Relaxed structures: P63/mmc Re(0001) on F-43m BeSe(111)A

7 cells of Re(0001) on 4 of BeSe(111)A, with [1-540] along [10-1]; the film is strained by +0.2% and +0.2% in the plane and +0.0% along its normal. The learned potential PET-MAD placed the film on the substrate, for up to three pairs of terminations. DFT then relaxed up to 6 Å on each side of the interface, with the rest of the substrate held and the rest of the film rigid, and the same atoms of each slab alone.

The interface (Be32Re42Se32), relaxed in r2SCAN+rVV10:
106
Lattice="7.291 0 0 3.6455 6.3142 0 0 0 48" pbc="T T F"
Be 1.828 3.153 6.698
Se 5.47 1.049 6.762
Se 1.827 1.054 6.795
Se 3.643 4.205 6.797
Se 7.3 4.203 6.795
Be 3.772 2.031 7.666
Be 7.172 2.031 7.662
Be 5.473 5.257 7.736
Be 9.114 5.4 7.665
Se 3.65 2.103 9.895
Se 7.291 2.102 9.892
Se 5.47 5.261 9.912
Se 9.116 5.264 9.895
Be 3.667 0.012 10.636
Be 7.273 0.012 10.637
Be 5.471 3.134 10.636
Be 1.823 3.156 10.63
Se 0 0 12.86
Se 3.646 0 12.86
Se 1.823 3.157 12.86
Se 5.468 3.157 12.86
Be 1.823 1.052 13.605
Be 5.468 1.052 13.605
Be 3.646 4.209 13.605
Be 7.291 4.209 13.605
Se 1.823 1.052 15.837
Se 5.468 1.052 15.837
Se 3.646 4.209 15.837
Se 7.291 4.209 15.837
Be 3.646 2.105 16.581
Be 7.291 2.105 16.581
Be 5.468 5.262 16.581
Be 9.114 5.262 16.581
Se 3.646 2.105 18.814
Se 7.291 2.105 18.814
Se 5.468 5.262 18.814
Se 9.114 5.262 18.814
Be 0 0 19.558
Be 3.646 0 19.558
Be 1.823 3.157 19.558
Be 5.468 3.157 19.558
Se 0 0 21.79
Se 3.646 0 21.79
Se 1.823 3.157 21.79
Se 5.468 3.157 21.79
Be 1.823 1.052 22.534
Be 5.468 1.052 22.534
Be 3.646 4.209 22.534
Be 7.291 4.209 22.534
Se 1.825 1.043 24.757
Se 5.441 1.024 24.756
Se 3.652 4.211 24.789
Se 7.3 4.216 24.766
Be 7.268 2.103 25.401
Be 3.639 2.105 25.478
Be 5.488 5.255 25.513
Be 9.124 5.238 25.56
Se 7.166 1.837 27.552
Se 3.581 2.103 27.785
Se 5.366 5.264 27.795
Se 9.093 5.192 27.878
Be 8.827 2.91 28.32
Be 7.232 6.253 28.327
Be 5.743 3.195 28.362
Re 7.095 2.136 30.241
Re 6.497 4.856 30.317
Re 5.037 0.321 30.367
Re 2.413 1.28 30.352
Re 4.415 3.019 30.365
Re 9.157 4.021 30.386
Re 3.974 5.742 30.359
Re 3.432 0.043 32.429
Re 0.82 0.955 32.408
Re 5.521 1.869 32.414
Re 7.586 3.645 32.409
Re 4.996 4.563 32.429
Re 2.893 2.75 32.453
Re 9.679 5.477 32.467
Re 2.374 1.245 34.748
Re 6.551 4.856 34.748
Re 3.945 5.76 34.749
Re 4.981 0.356 34.752
Re 7.067 2.153 34.755
Re 4.461 3.055 34.751
Re 9.147 3.956 34.752
Re 3.422 0.052 36.9
Re 0.818 0.954 36.9
Re 5.505 1.856 36.9
Re 2.901 2.758 36.9
Re 7.589 3.66 36.9
Re 4.985 4.562 36.9
Re 9.672 5.464 36.9
Re 4.983 0.35 39.159
Re 2.379 1.252 39.159
Re 7.066 2.154 39.159
Re 4.462 3.057 39.159
Re 9.149 3.958 39.159
Re 6.545 4.861 39.159
Re 3.941 5.763 39.159
Re 3.421 0.05 41.274
Re 0.817 0.953 41.274
Re 5.504 1.855 41.274
Re 2.9 2.757 41.274
Re 7.587 3.659 41.274
Re 4.983 4.561 41.274
Re 9.671 5.463 41.274

The strained slab of P63/mmc Re(0001) alone (Re42), relaxed in r2SCAN+rVV10:
42
Lattice="7.291 0 0 3.6455 6.3142 0 0 0 24" pbc="T T F"
Re 4.968 0.303 6.552
Re 2.364 1.205 6.552
Re 7.051 2.107 6.552
Re 4.447 3.009 6.552
Re 9.134 3.911 6.552
Re 6.53 4.813 6.552
Re 3.926 5.715 6.552
Re 3.406 0.005 8.635
Re 0.802 0.907 8.635
Re 5.489 1.809 8.635
Re 2.885 2.711 8.635
Re 7.572 3.613 8.635
Re 4.968 4.515 8.635
Re 9.655 5.417 8.635
Re 4.962 0.302 10.946
Re 2.358 1.204 10.946
Re 7.045 2.106 10.946
Re 4.441 3.009 10.946
Re 9.128 3.911 10.946
Re 6.524 4.812 10.946
Re 3.92 5.715 10.946
Re 3.406 0.007 13.105
Re 0.802 0.909 13.105
Re 5.489 1.811 13.105
Re 2.885 2.713 13.105
Re 7.572 3.615 13.105
Re 4.968 4.517 13.105
Re 9.655 5.419 13.105
Re 4.966 0.305 15.365
Re 2.362 1.207 15.365
Re 7.049 2.109 15.365
Re 4.445 3.011 15.365
Re 9.132 3.913 15.365
Re 6.529 4.815 15.365
Re 3.925 5.717 15.365
Re 3.405 0.005 17.48
Re 0.801 0.907 17.48
Re 5.488 1.809 17.48
Re 2.884 2.712 17.48
Re 7.571 3.614 17.48
Re 4.967 4.516 17.48
Re 9.654 5.418 17.48

The interface (Be32Re42Se32), relaxed in r2SCAN+rVV10:
106
Lattice="7.291 0 0 3.6455 6.3142 0 0 0 50.4" pbc="T T F"
Se 1.846 1.063 7.467
Se 5.451 1.058 7.461
Se 3.643 4.186 7.461
Be 3.651 2.104 8.329
Be 7.292 1.642 8.389
Be 5.066 5.489 8.389
Be 9.51 5.487 8.387
Se 7.293 2.123 10.538
Se 5.487 5.253 10.539
Se 9.098 5.252 10.535
Se 3.647 2.105 10.563
Be 0 0 11.291
Be 3.647 0.022 11.286
Be 1.843 3.148 11.286
Be 5.451 3.147 11.286
Se 0 0 13.513
Se 3.646 0 13.513
Se 1.823 3.157 13.513
Se 5.468 3.157 13.513
Be 1.823 1.052 14.257
Be 5.468 1.052 14.257
Be 3.646 4.209 14.257
Be 7.291 4.209 14.257
Se 1.823 1.052 16.49
Se 5.468 1.052 16.49
Se 3.646 4.209 16.49
Se 7.291 4.209 16.49
Be 3.646 2.105 17.234
Be 7.291 2.105 17.234
Be 5.468 5.262 17.234
Be 9.114 5.262 17.234
Se 3.646 2.105 19.466
Se 7.291 2.105 19.466
Se 5.468 5.262 19.466
Se 9.114 5.262 19.466
Be 0 0 20.21
Be 3.646 0 20.21
Be 1.823 3.157 20.21
Be 5.468 3.157 20.21
Se 0 0 22.443
Se 3.646 0 22.443
Se 1.823 3.157 22.443
Se 5.468 3.157 22.443
Be 1.823 1.052 23.187
Be 5.468 1.052 23.187
Be 3.646 4.209 23.187
Be 7.291 4.209 23.187
Se 1.823 1.077 25.422
Se 5.48 1.058 25.412
Se 3.644 4.209 25.431
Se 7.271 4.186 25.387
Be 5.489 5.286 26.116
Be 9.067 5.257 26.086
Be 3.667 2.089 26.175
Be 7.289 2.108 26.208
Se 5.547 5.319 28.316
Se 8.965 5.261 28.276
Se 3.699 2.046 28.414
Se 7.288 2.102 28.523
Be 10.87 6.241 28.939
Be 1.878 3.142 29.193
Be 5.479 3.224 29.298
Be 3.64 0.016 29.38
Se 3.569 4.414 30.372
Re 2.02 0.489 32.12
Re 4.589 1.371 32.092
Re 7.215 2.286 32.105
Re 2.436 3.14 32.099
Re 5.227 4.043 32.083
Re 7.719 5.023 32.073
Re 10.328 5.992 32.124
Re 7.735 0.79 34.231
Re 3.044 1.682 34.201
Re 5.641 2.583 34.21
Re 8.249 3.493 34.204
Re 3.566 4.395 34.178
Re 6.176 5.299 34.196
Re 8.757 6.2 34.195
Re 2.002 0.497 36.522
Re 4.603 1.399 36.521
Re 7.204 2.302 36.525
Re 2.519 3.207 36.512
Re 5.117 4.107 36.511
Re 7.727 5.006 36.525
Re 10.332 5.908 36.509
Re 7.724 0.795 38.673
Re 3.037 1.697 38.673
Re 5.64 2.599 38.673
Re 8.244 3.501 38.673
Re 3.557 4.403 38.673
Re 6.161 5.305 38.673
Re 8.765 6.207 38.673
Re 1.993 0.497 40.933
Re 4.597 1.399 40.933
Re 7.201 2.301 40.933
Re 2.514 3.203 40.933
Re 5.118 4.105 40.933
Re 7.722 5.007 40.933
Re 10.326 5.909 40.933
Re 7.723 0.797 43.047
Re 3.035 1.699 43.047
Re 5.639 2.601 43.047
Re 8.243 3.503 43.047
Re 3.556 4.405 43.047
Re 6.16 5.307 43.047
Re 8.764 6.209 43.047
